Relaxed structures: In0.25Ga0.75N/In0.375Al0.1875Ga0.4375N on ZnO(0001)

Each layer is strained to the substrate's lattice, and an alloy is one quasirandom cell.

A superlattice of the two layers (Al5Ga27In16N48), relaxed in r2SCAN:
96
Lattice="6.456 0 0 -3.228 5.5911 0 0 0 32.3764" pbc="T T T"
N 4.752 0.856 0.534
N 1.735 0.884 0.614
N 0.034 3.856 0.601
N 3.242 3.718 0.82
Ga 3.253 1.824 1.348
In 0.002 1.858 1.272
Ga -1.58 4.683 1.317
Ga 1.623 4.685 1.346
N -1.664 4.726 3.25
N 3.243 1.844 3.336
N 1.702 4.721 3.286
N 0.023 1.767 3.38
Ga 3.261 3.747 3.91
Ga 1.614 0.912 4.01
Ga 4.873 0.932 3.994
In 0.002 3.739 4.068
N 4.948 0.982 5.92
N 3.344 3.787 5.852
N 1.527 0.869 5.983
N -0.082 3.673 6.181
Ga 0 1.834 6.73
In 3.234 1.876 6.696
Ga -1.638 4.659 6.718
In 1.669 4.663 6.755
N -0.017 1.841 8.73
N -1.653 4.652 8.699
N 3.213 1.869 8.826
N 1.615 4.649 8.872
Ga 1.605 0.91 9.388
Ga 4.816 0.928 9.421
Ga -0.035 3.728 9.37
Ga 3.229 3.72 9.454
N 1.689 0.872 11.325
N 4.723 0.887 11.34
N -0.036 3.831 11.321
N 3.215 3.715 11.399
In -0.02 1.857 12.046
Ga 3.207 1.85 12.043
Ga -1.64 4.664 12.023
Ga 1.591 4.665 11.986
N 1.673 4.706 13.926
N 3.208 1.862 14.028
N -1.727 4.699 13.972
N -0.037 1.766 14.143
Ga 1.591 0.916 14.67
Ga 4.812 0.892 14.698
Ga 3.182 3.745 14.659
In -0.01 3.759 14.766
N 4.814 0.758 16.639
N 1.596 0.912 16.57
N 3.062 3.801 16.639
N 0.106 3.77 16.872
In 3.216 1.854 17.433
Al 1.598 4.669 17.423
In -0.03 1.797 17.516
In -1.663 4.654 17.494
N 1.555 4.779 19.356
N 3.274 1.75 19.571
N -1.536 4.72 19.616
N -0.035 1.832 19.686
Ga 0.049 3.767 20.149
Al 4.819 0.901 20.203
Ga 1.649 0.944 20.25
In 3.178 3.737 20.264
N 4.754 0.864 22.12
N 0.139 3.8 22.079
N 1.728 0.997 22.17
N 3.152 3.684 22.377
Ga 3.252 1.845 22.925
In -0.012 1.879 22.895
Ga 1.605 4.676 22.928
In -1.552 4.664 22.969
N 3.246 1.861 24.907
N 1.564 4.652 24.896
N -0.01 1.925 25.042
N -1.566 4.633 25.104
Ga 4.843 0.915 25.587
Ga 1.62 0.956 25.577
Al 0.036 3.742 25.63
Ga 3.195 3.735 25.573
N 4.859 0.792 27.517
N 1.612 0.968 27.463
N 0.154 3.797 27.497
N 3.085 3.81 27.526
Al 1.603 4.679 28.235
In 3.251 1.871 28.304
In -1.598 4.661 28.253
In -0.004 1.881 28.357
N 1.535 4.771 30.179
N 3.277 1.762 30.422
N -1.52 4.718 30.383
N -0.026 1.854 30.529
Al 4.821 0.903 31.017
Ga 0.034 3.787 31.02
Ga 1.66 0.926 31.062
In 3.197 3.759 31.072

A superlattice of the two layers (Al4Ga28In16N48), relaxed in r2SCAN:
96
Lattice="6.456 0 0 -3.228 5.5911 0 0 0 32.3764" pbc="T T T"
N 1.707 4.719 0.599
N 0.03 1.767 0.698
N 3.243 1.845 0.658
N -1.66 4.721 0.742
Ga 4.875 0.932 1.319
Ga 3.248 3.737 1.286
Ga 1.616 0.928 1.386
In 0.036 3.724 1.442
N 3.326 3.784 3.223
N 4.951 0.987 3.252
N 1.526 0.885 3.354
N -0.079 3.674 3.55
Ga -0.004 1.837 4.094
In 3.244 1.875 4.06
Ga -1.642 4.662 4.062
In 1.665 4.678 4.123
N -1.646 4.655 6.048
N -0.013 1.846 6.091
N 3.228 1.875 6.186
N 1.626 4.657 6.235
Ga 1.617 0.913 6.73
Ga -0.027 3.737 6.724
Ga 4.825 0.932 6.791
Ga 3.239 3.726 6.814
N 1.712 0.876 8.658
N 4.739 0.89 8.711
N -0.016 3.842 8.673
N 3.23 3.72 8.763
Ga 3.215 1.85 9.4
In 0.011 1.864 9.375
Ga -1.619 4.678 9.367
Ga 1.607 4.67 9.361
N -1.693 4.727 11.304
N 1.694 4.711 11.316
N 3.215 1.858 11.389
N 0.014 1.773 11.461
Ga 4.855 0.931 12.021
Ga 3.241 3.75 11.986
Ga 1.599 0.914 12.074
In -0.012 3.749 12.114
N 4.943 0.987 13.942
N 3.341 3.79 13.932
N 1.522 0.875 14.04
N -0.083 3.663 14.226
In 3.239 1.863 14.748
Ga -0.013 1.827 14.789
Ga -1.623 4.669 14.764
In 1.652 4.682 14.797
N -1.55 4.715 16.722
N -0.056 1.819 16.811
N 3.27 1.743 16.868
N 1.539 4.759 16.898
Ga 1.618 0.928 17.446
Ga -0.009 3.734 17.412
Al 4.818 0.921 17.513
In 3.236 3.724 17.566
N 0.073 3.779 19.345
N 4.739 0.884 19.418
N 1.695 0.98 19.384
N 3.129 3.678 19.669
Ga 3.215 1.834 20.187
In -0.016 1.871 20.186
Ga 1.564 4.668 20.165
In -1.584 4.671 20.258
N 1.531 4.638 22.146
N 3.209 1.845 22.171
N -0.031 1.912 22.324
N -1.594 4.622 22.383
Ga 4.813 0.9 22.84
Ga 3.162 3.723 22.833
Ga 1.595 0.94 22.861
Al 0.011 3.734 22.901
N 1.595 0.95 24.744
N 4.839 0.778 24.766
N 0.134 3.79 24.768
N 3.07 3.8 24.788
In -1.616 4.647 25.539
Al 1.59 4.67 25.494
In -0.029 1.868 25.61
In 3.239 1.86 25.562
N 1.539 4.769 27.432
N 3.287 1.751 27.675
N -1.522 4.709 27.677
N -0.033 1.84 27.775
Ga 1.659 0.94 28.308
Al 4.823 0.895 28.29
In 3.182 3.741 28.336
Ga 0.052 3.767 28.263
N 4.762 0.856 30.205
N 1.75 0.999 30.217
N 0.159 3.798 30.194
N 3.165 3.666 30.451
Ga 3.257 1.831 31.021
In 0.011 1.856 30.956
In -1.551 4.677 31.019
Ga 1.639 4.678 31.019
